Relaxed crystal structures

Ba4InTaO8 (Cmmm), relaxed in r2SCAN:
{"group": "Cmmm", "cell": {"a": 5.885, "b": 13.358, "c": 5.899}, "sites": [["Ba", "4i", 0, 0.3533, 0], ["Ba", "4j", 0, 0.1458, 0.5], ["In", "2a", 0, 0, 0], ["Ta", "2c", 0.5, 0, 0.5], ["O", "4i", 0, 0.1609, 0], ["O", "4j", 0, 0.3485, 0.5], ["O", "8o", 0.2612, 0, 0.2639]]}

NaBa2ReO6 (I4/m), relaxed in r2SCAN:
{"group": "I4/m", "cell": {"a": 5.862, "c": 8.335}, "sites": [["Re", "2a", 0, 0, 0], ["Na", "2b", 0, 0, 0.5], ["Ba", "4d", 0, 0.5, 0.25], ["O", "4e", 0, 0, 0.2253], ["O", "8h", 0.2478, 0.2026, 0]]}
